Relaxed point defects in LaBi3Fe4O12 (Pm)

Each is one defect in a periodic cell, named by the atoms that it adds and removes. Nearby atoms may have rearranged, and its site needn't be the most stable one. Unless it was free, the lattice is the bulk crystal's, which may come from another functional.

One O vacancy (Bi12Fe16La4O47), relaxed in r2SCAN+U:
79
Lattice="-10.9244 0 -0.0006 -5.4154 7.8399 -5.6451 0 -15.6799 0" pbc="T T T"
La -10.829 -7.853 -5.593
O -14.168 -3.949 -5.608
La -5.347 -0.018 -5.559
O -6.564 -5.528 -4.758
O -6.541 -2.216 -4.758
O -12.043 2.283 -4.763
O -6.499 5.551 -4.784
O -12.02 -5.609 -4.742
O -12.122 -2.323 -4.677
O -6.506 2.339 -4.676
O -12.018 5.479 -4.742
O -14.861 -6.379 -4.292
O -9.408 -1.419 -4.333
O -14.773 -9.451 -4.229
O -9.298 -9.432 -4.209
O -14.765 1.63 -4.173
O -9.151 -6.124 -4.138
O -14.707 -1.762 -4.074
O -9.263 1.721 -4.092
Bi -8.234 -4.096 -3.353
Bi -13.707 -3.622 -3.404
Bi -8.198 3.724 -3.409
Bi -13.629 3.925 -3.309
O -11.412 -7.919 -3.162
O -6.06 -7.853 -3.216
O -11.462 0.043 -3.222
Fe -5.529 -9.852 -3.064
Fe -10.908 -9.808 -3.063
Fe -10.957 -5.911 -3.1
Fe -5.445 -5.857 -3.119
Fe -10.891 -1.959 -3.11
O -5.857 -0.008 -3.078
Fe -10.983 2.011 -3.063
O -5.026 -3.924 -2.965
Fe -5.579 -1.954 -3.01
Fe -5.432 1.937 -3.029
O -10.43 -3.855 -2.934
O -10.443 3.906 -2.891
O -4.947 -11.743 -2.831
Bi -2.871 -7.973 -2.823
Bi -8.205 -7.761 -2.803
Bi -2.679 -0.073 -2.746
Bi -8.353 0.081 -2.694
O -12.635 -2.085 -1.96
O -12.601 -10.215 -1.908
O -7.074 -10.117 -1.872
O -7.227 -5.68 -1.938
O -12.614 2.303 -1.926
O -7.129 2.316 -1.881
O -7.077 -2.417 -1.824
O -4.301 -9.312 -1.51
O -4.341 -6.268 -1.532
O -9.76 -1.519 -1.505
O -9.779 1.516 -1.463
O -9.935 -9.639 -1.27
O -10.067 -6.068 -1.28
O -4.465 -1.812 -1.285
O -4.483 -13.875 -1.241
Bi -5.495 -3.787 -0.563
Bi -5.541 -11.922 -0.517
Bi -11.023 -11.597 -0.507
O -2.222 -7.801 -0.466
Bi -10.997 -4.07 -0.516
O -7.765 -0.031 -0.371
O -2.452 0.024 -0.394
Fe -2.734 -13.668 -0.261
Fe -8.187 -9.838 -0.334
O -7.953 -7.852 -0.344
Fe -2.832 -5.955 -0.257
Fe -8.232 -1.975 -0.266
Fe -8.263 -13.755 -0.158
Fe -2.805 -9.738 -0.206
Fe -8.26 -5.864 -0.178
Fe -2.753 -1.995 -0.174
La -5.508 -7.778 -0.066
O -8.859 -3.91 -0.071
O -3.21 -3.944 -0.11
O -3.279 -11.699 -0.036
La -0.024 -0.032 -0.017
